Relaxed structures: P42/nmc HfO2(001) on I4mm Pb2ZrTiO6(110) [perovskite (100)]

5 cells of HfO2(001) on 2 of Pb2ZrTiO6(110), with [2-10] along [1-10]; the film is strained by +4.0% and +0.8% in the plane and −0.8% along its normal. The learned potential PET-MAD placed the film on the substrate, for up to three pairs of terminations. DFT then relaxed up to 6 Å on each side of the interface, with the rest of the substrate held and the rest of the film rigid, and the same atoms of each slab alone.

The interface (35 Hf, 130 O, 20 Pb, 10 Ti and 10 Zr atoms), relaxed in r2SCAN+rVV10:
205
Lattice="5.5953 5.7694 0 -5.9489 5.7694 0 0 0 50.4" pbc="T T F"
Pb 1.295 1.424 6.544
O -0.97 1.56 6.515
Pb 1.118 7.194 6.544
O -1.147 7.33 6.515
O 1.714 3.699 6.645
Pb -1.673 3.858 6.614
O 1.538 9.468 6.645
Pb -1.85 9.628 6.614
O -0.028 5.157 8.406
O -2.957 5.531 8.433
O 2.815 5.531 8.433
O -0.205 10.926 8.406
Ti 1.473 4.09 8.466
Zr -1.453 6.898 8.509
Zr 4.319 6.898 8.509
Ti 1.296 9.859 8.466
O 0.628 2.261 8.61
O -2.338 2.858 8.565
O 0.451 8.031 8.61
O -2.515 8.627 8.565
O -4.027 3.916 10.477
O 1.745 3.916 10.477
O -1.053 1.112 10.598
Pb -1.587 4.093 10.57
O -1.23 6.881 10.598
Pb -4.517 7.1 10.623
Pb 1.255 7.1 10.623
Pb -1.764 9.862 10.57
Ti -1.277 1.239 12.556
O 0.276 2.449 12.556
O -2.594 2.515 12.556
Zr -4.265 4.136 12.556
Zr 1.508 4.136 12.556
O -2.616 5.418 12.556
O 3.156 5.418 12.556
O -5.667 5.496 12.556
O 0.105 5.496 12.556
Ti -1.454 7.008 12.556
O 0.1 8.218 12.556
O -2.77 8.285 12.556
O -1.081 1.049 14.506
O -1.258 6.818 14.506
O -4.056 3.934 14.624
O 1.716 3.933 14.624
Pb -1.526 4.279 14.565
Pb -4.501 7.164 14.565
Pb 1.271 7.164 14.565
Pb -1.703 10.049 14.565
Zr -1.29 1.251 16.574
O 0.358 2.534 16.574
O -2.692 2.611 16.574
Ti -4.252 4.124 16.574
Ti 1.52 4.124 16.574
O -2.698 5.334 16.574
O 3.074 5.334 16.574
O -5.568 5.4 16.574
O 0.204 5.4 16.574
Zr -1.467 7.021 16.574
O 0.182 8.303 16.574
O -2.869 8.38 16.574
O -4.056 3.934 18.525
O 1.716 3.933 18.525
O -1.081 1.049 18.642
Pb -1.526 4.279 18.584
O -1.258 6.818 18.642
Pb -4.501 7.164 18.584
Pb 1.271 7.164 18.584
Pb -1.703 10.049 18.584
O 3.116 5.475 20.378
O -2.597 2.536 20.487
O 0.045 8.241 20.486
O -2.793 8.296 20.536
Zr 1.537 4.148 20.574
O -2.674 5.46 20.632
Ti -1.438 7.033 20.627
Ti 4.236 6.974 20.636
Zr 1.336 9.83 20.584
O 0.259 2.47 20.725
O -5.617 5.527 20.734
O 0.047 5.454 20.719
Pb -4.385 6.932 22.316
Pb -1.409 4.276 22.471
O 2.096 4.222 22.589
O 4.065 6.809 22.62
O -1.412 7.096 22.609
O 1.525 9.494 22.661
Pb -1.539 9.621 22.696
Pb 1.47 7.027 22.812
O 0.313 2.574 23.941
O 0.13 5.328 24.049
O -5.54 5.539 24.234
Ti 1.378 3.963 24.297
O -2.706 5.272 24.377
Ti -4.32 4.271 24.459
Zr -1.149 1.236 24.639
O -2.605 8.885 24.713
Zr -1.424 6.819 24.796
O 0.085 8.375 24.828
O 2.529 7.468 25.039
O 1.608 4.335 26.114
O 4.161 5.476 26.167
O -4.024 4.079 26.337
O -0.641 2.465 26.391
O -0.211 6.22 26.436
O -2.773 7.168 26.47
Hf 0.976 7.871 26.716
Hf -2.523 9.262 26.822
Hf 0.077 4.191 27.455
Hf -3.462 5.59 27.563
Hf 4.387 6.759 27.691
O -0.672 8.759 27.754
O 2.53 7.49 28.087
O -5.273 6.22 28.238
O -1.761 4.752 28.252
O 1.839 3.442 28.38
O 3.897 5.021 28.857
O 0.499 5.699 28.936
O -4.074 4.017 29.039
O -0.632 2.572 29.053
O -2.974 6.906 29.13
Hf -0.286 9.936 29.774
Hf 1.236 1.822 29.885
Hf -2.478 3.036 29.883
Hf 2.183 5.178 29.932
Hf -1.2 6.306 29.871
O -0.947 8.204 30.65
O -5.62 5.959 30.829
O 2.448 7.044 30.765
O 1.32 3.632 30.927
O -2.099 4.818 30.886
O -1.235 2.601 31.634
O 3.48 4.829 31.589
O -0.02 6.03 31.617
O -3.568 7.21 31.637
O 0.977 9.489 31.598
Hf 2.588 3.248 32.582
Hf -0.911 4.402 32.582
Hf -4.41 5.556 32.582
Hf 3.636 6.71 32.582
Hf 0.137 7.864 32.582
O -0.21 0.365 33.584
O 0.839 3.827 33.584
O -2.66 4.98 33.584
O 1.887 7.288 33.584
O -1.612 8.442 33.584
O -1.434 2.672 34.12
O 3.113 4.98 34.12
O -0.386 6.134 34.12
O -3.884 7.288 34.12
O 0.663 9.595 34.12
Hf 0.315 2.093 35.124
Hf -3.184 3.247 35.124
Hf 1.363 5.555 35.124
Hf -2.136 6.708 35.124
Hf -1.087 10.17 35.124
O -0.208 0.363 36.147
O 0.84 3.824 36.147
O -2.658 4.978 36.147
O 1.888 7.286 36.147
O -1.61 8.44 36.147
O -1.435 2.671 36.671
O 3.113 4.979 36.671
O -0.386 6.133 36.671
O -3.885 7.287 36.671
O 0.662 9.595 36.671
Hf 2.588 3.248 37.694
Hf -0.911 4.402 37.694
Hf -4.41 5.556 37.694
Hf 3.636 6.71 37.694
Hf 0.137 7.864 37.694
O -0.177 0.473 38.657
O 0.871 3.935 38.657
O -2.627 5.089 38.657
O 1.92 7.396 38.657
O -1.579 8.55 38.657
O -1.376 2.797 39.326
O 3.171 5.104 39.326
O -0.328 6.258 39.326
O -3.826 7.412 39.326
O 0.721 9.72 39.326
Hf 0.334 2.185 40.244
Hf -3.165 3.339 40.244
Hf 1.382 5.647 40.244
Hf -2.116 6.801 40.244
Hf -1.068 10.262 40.244
O 0.15 0.351 41.159
O 1.199 3.812 41.159
O -2.3 4.966 41.159
O 2.247 7.274 41.159
O -1.252 8.428 41.159
O -0.682 2.496 42.161
O 3.865 4.804 42.161
O 0.366 5.958 42.161
O -3.132 7.112 42.161
O 1.415 9.419 42.161
Hf 0.136 4.133 43.014
Hf -3.363 5.287 43.014
Hf 4.683 6.441 43.014
Hf 1.184 7.594 43.014
Hf -2.314 8.748 43.014
O 1.831 3.56 43.861
O -1.668 4.714 43.861
O -5.167 5.867 43.861
O 2.879 7.021 43.861
O -0.62 8.175 43.861

The strained slab of P42/nmc HfO2(001) alone (35 Hf and 70 O atoms), relaxed in r2SCAN+rVV10:
105
Lattice="5.5953 5.7694 0 -5.9489 5.7694 0 0 0 30.72" pbc="T T F"
O -0.741 1.639 6.598
O 3.806 3.946 6.596
O 0.308 5.101 6.597
O -3.191 6.255 6.596
O 1.356 8.563 6.597
Hf -0.24 3.322 7.479
Hf -3.739 4.476 7.479
Hf 4.307 5.629 7.478
Hf 0.809 6.784 7.479
Hf -2.69 7.937 7.478
O 1.578 2.969 8.305
O -1.921 4.124 8.306
O -5.42 5.277 8.306
O 2.627 6.431 8.306
O -0.872 7.584 8.305
O -0.63 2.157 9.29
O 3.917 4.462 9.289
O 0.419 5.617 9.289
O -3.08 6.771 9.289
O 1.466 9.079 9.29
Hf 1.219 1.786 10.146
Hf -2.28 2.94 10.146
Hf 2.268 5.248 10.146
Hf -1.231 6.401 10.146
Hf -0.183 9.864 10.146
O 1.449 3.584 11.06
O -2.05 4.738 11.06
O -5.549 5.892 11.06
O 2.497 7.046 11.06
O -1.002 8.2 11.06
O -1.095 2.559 11.915
O 3.453 4.867 11.915
O -0.046 6.021 11.915
O -3.545 7.175 11.915
O 1.002 9.483 11.915
Hf 2.59 3.244 12.867
Hf -0.909 4.398 12.867
Hf -4.407 5.552 12.867
Hf 3.638 6.706 12.867
Hf 0.139 7.86 12.867
O -0.207 0.361 13.869
O 0.841 3.823 13.869
O -2.658 4.976 13.869
O 1.889 7.284 13.869
O -1.609 8.438 13.869
O -1.432 2.668 14.405
O 3.115 4.976 14.405
O -0.383 6.13 14.405
O -3.882 7.284 14.405
O 0.665 9.591 14.405
Hf 0.317 2.089 15.409
Hf -3.182 3.243 15.409
Hf 1.365 5.551 15.409
Hf -2.134 6.704 15.409
Hf -1.085 10.166 15.409
O -0.206 0.359 16.432
O 0.842 3.82 16.432
O -2.656 4.974 16.432
O 1.891 7.282 16.432
O -1.608 8.436 16.432
O -1.432 2.667 16.956
O 3.115 4.975 16.956
O -0.384 6.129 16.956
O -3.883 7.283 16.956
O 0.664 9.591 16.956
Hf 2.59 3.244 17.979
Hf -0.909 4.398 17.979
Hf -4.407 5.552 17.979
Hf 3.638 6.706 17.979
Hf 0.139 7.86 17.979
O -0.175 0.469 18.942
O 0.874 3.931 18.942
O -2.625 5.085 18.942
O 1.922 7.392 18.942
O -1.577 8.546 18.942
O -1.374 2.793 19.611
O 3.173 5.1 19.611
O -0.325 6.254 19.611
O -3.824 7.408 19.611
O 0.723 9.716 19.611
Hf 0.336 2.181 20.529
Hf -3.163 3.335 20.529
Hf 1.385 5.643 20.529
Hf -2.114 6.797 20.529
Hf -1.066 10.258 20.529
O 0.152 0.347 21.444
O 1.201 3.808 21.444
O -2.298 4.962 21.444
O 2.249 7.27 21.444
O -1.25 8.424 21.444
O -0.68 2.492 22.446
O 3.867 4.8 22.446
O 0.369 5.954 22.446
O -3.13 7.108 22.446
O 1.417 9.415 22.446
Hf 0.138 4.129 23.299
Hf -3.36 5.283 23.299
Hf 4.685 6.436 23.299
Hf 1.187 7.59 23.299
Hf -2.312 8.744 23.299
O 1.833 3.556 24.146
O -1.666 4.71 24.146
O -5.165 5.864 24.146
O 2.881 7.017 24.146
O -0.618 8.171 24.146

The interface (35 Hf, 130 O, 20 Pb, 10 Ti and 10 Zr atoms), relaxed in r2SCAN+rVV10:
205
Lattice="5.5953 5.7694 0 -5.9489 5.7694 0 0 0 51.2" pbc="T T F"
O 0.216 2.483 6.528
O -2.659 5.479 6.536
O 3.113 5.479 6.536
O 0.039 8.253 6.528
O -2.594 2.519 6.615
Zr -4.258 4.131 6.612
Zr 1.514 4.131 6.612
O 0.097 5.491 6.593
O -2.771 8.288 6.615
O -0.08 11.26 6.593
Ti -1.272 1.241 6.712
Ti -1.449 7.011 6.712
Pb -1.467 4.229 8.38
Pb -4.43 7.129 8.404
Pb 1.342 7.129 8.404
Pb -1.644 9.998 8.38
O -1.112 1.079 8.507
O -1.289 6.848 8.507
O 1.671 3.965 8.559
O 1.494 9.734 8.559
O -2.873 8.36 10.539
O 2.899 8.36 10.539
O 0.354 2.541 10.577
Ti 1.515 4.126 10.579
O -2.693 5.32 10.573
O 3.079 5.32 10.573
O -5.551 5.396 10.563
O 0.221 5.396 10.563
Zr -1.466 7.015 10.588
Zr 4.306 7.015 10.588
O 0.177 8.31 10.577
Ti 1.338 9.896 10.579
O -4.056 3.934 12.504
O 1.716 3.933 12.504
O -1.081 1.049 12.622
Pb -1.526 4.279 12.563
O -1.258 6.818 12.622
Pb -4.501 7.164 12.563
Pb 1.271 7.164 12.563
Pb -1.703 10.049 12.563
Ti -1.277 1.239 14.572
O 0.276 2.449 14.572
O -2.594 2.515 14.572
Zr -4.265 4.136 14.572
Zr 1.508 4.136 14.572
O -2.616 5.418 14.572
O 3.156 5.418 14.572
O -5.667 5.496 14.572
O 0.105 5.496 14.572
Ti -1.454 7.008 14.572
O 0.1 8.218 14.572
O -2.77 8.285 14.572
O -1.081 1.049 16.523
O -1.258 6.818 16.523
O -4.056 3.934 16.64
O 1.716 3.933 16.64
Pb -1.526 4.279 16.582
Pb -4.501 7.164 16.582
Pb 1.271 7.164 16.582
Pb -1.703 10.049 16.582
Zr -1.29 1.251 18.591
O 0.358 2.534 18.591
O -2.692 2.611 18.591
Ti -4.252 4.124 18.591
Ti 1.52 4.124 18.591
O -2.698 5.334 18.591
O 3.074 5.334 18.591
O -5.568 5.4 18.591
O 0.204 5.4 18.591
Zr -1.467 7.021 18.591
O 0.182 8.303 18.591
O -2.869 8.38 18.591
O 1.716 3.915 20.538
Pb 1.338 7.211 20.547
Pb -1.641 10.057 20.527
Pb -1.493 4.302 20.57
Pb -4.422 7.194 20.561
O 1.476 9.717 20.562
O -1.028 1.005 20.651
O -1.289 6.792 20.67
O 2.765 8.068 22.445
O 3.364 5.232 22.487
Ti -1.242 1.322 22.621
Zr 1.538 4.189 22.615
O -2.447 5.191 22.556
O -3.035 8 22.556
O 0.057 2.687 22.664
Zr -4.232 4.155 22.669
O 0.251 5.7 22.695
Ti -1.386 7.021 22.664
O -0.164 8.449 22.696
O -5.473 5.704 22.87
Pb 4.364 4.576 24.487
O -1.683 6.736 24.54
O 4.02 6.855 24.473
Pb 1.692 7.229 24.526
Pb -3.988 7.376 24.54
O 2.092 3.928 24.556
Pb -1.475 4.431 24.576
O -3.732 3.751 24.658
O -0.028 0.267 27.177
O 0.938 3.732 27.227
O -2.4 4.909 27.166
O 2.071 7.182 27.197
O -1.417 8.406 27.167
Hf -2.97 3.235 28.033
Hf -1.905 6.718 28.021
Hf 0.498 2.029 28.08
Hf 1.563 5.48 28.081
Hf -0.868 10.138 28.075
O -1.326 2.393 28.908
O 3.254 4.701 28.913
O -0.25 5.894 28.891
O -3.721 7.047 28.871
O 0.823 9.343 28.891
O -2.587 4.372 29.839
O -1.527 7.857 29.841
O 0.897 3.201 29.872
O 1.947 6.643 29.869
O -0.475 11.316 29.862
Hf -0.955 3.549 30.744
Hf -4.429 4.702 30.748
Hf 3.607 5.86 30.749
Hf 0.098 7.009 30.743
Hf -3.384 8.17 30.736
O -1.202 1.768 31.68
O 3.359 4.072 31.671
O -0.157 5.221 31.671
O -3.635 6.381 31.657
O 0.903 8.679 31.664
O 1.096 2.894 32.395
O -2.434 4.059 32.38
O 2.136 6.356 32.395
O -1.369 7.515 32.385
O -0.31 10.974 32.39
Hf 0.242 1.271 33.345
Hf 1.29 4.733 33.345
Hf -2.209 5.887 33.345
Hf 2.338 8.194 33.345
Hf -1.16 9.348 33.345
O -1.507 1.849 34.347
O 3.04 4.157 34.347
O -0.459 5.311 34.347
O -3.958 6.465 34.347
O 0.589 8.773 34.347
O 0.767 3.003 34.883
O -2.732 4.157 34.883
O 1.815 6.465 34.883
O -1.683 7.618 34.883
O -0.635 11.08 34.883
Hf -0.983 3.578 35.887
Hf -4.482 4.731 35.887
Hf 3.564 5.885 35.887
Hf 0.065 7.039 35.887
Hf -3.433 8.193 35.887
O -1.506 1.847 36.91
O 3.041 4.155 36.91
O -0.458 5.309 36.91
O -3.956 6.463 36.91
O 0.591 8.77 36.91
O 0.766 3.002 37.434
O -2.732 4.156 37.434
O 1.815 6.463 37.434
O -1.684 7.617 37.434
O -0.636 11.079 37.434
Hf 0.242 1.271 38.457
Hf 1.29 4.733 38.457
Hf -2.209 5.887 38.457
Hf 2.338 8.194 38.457
Hf -1.16 9.348 38.457
O -1.475 1.958 39.42
O 3.072 4.265 39.42
O -0.426 5.419 39.42
O -3.925 6.573 39.42
O 0.622 8.881 39.42
O 0.825 3.127 40.089
O -2.674 4.281 40.089
O 1.873 6.589 40.089
O -1.625 7.743 40.089
O -0.577 11.204 40.089
Hf -0.964 3.67 41.007
Hf -4.462 4.824 41.007
Hf 3.583 5.978 41.007
Hf 0.085 7.131 41.007
Hf -3.414 8.285 41.007
O -1.147 1.835 41.922
O 3.4 4.143 41.922
O -0.099 5.297 41.922
O -3.598 6.451 41.922
O 0.949 8.758 41.922
O 1.519 2.827 42.924
O -1.98 3.981 42.924
O 2.567 6.288 42.924
O -0.931 7.442 42.924
O 0.117 10.904 42.924
Hf -2.21 2.156 43.777
Hf 2.337 4.463 43.777
Hf -1.162 5.617 43.777
Hf -4.66 6.771 43.777
Hf -0.113 9.079 43.777
O -0.516 1.583 44.624
O 0.533 5.044 44.624
O -2.966 6.198 44.624
O 1.581 8.506 44.624
O -1.918 9.66 44.624
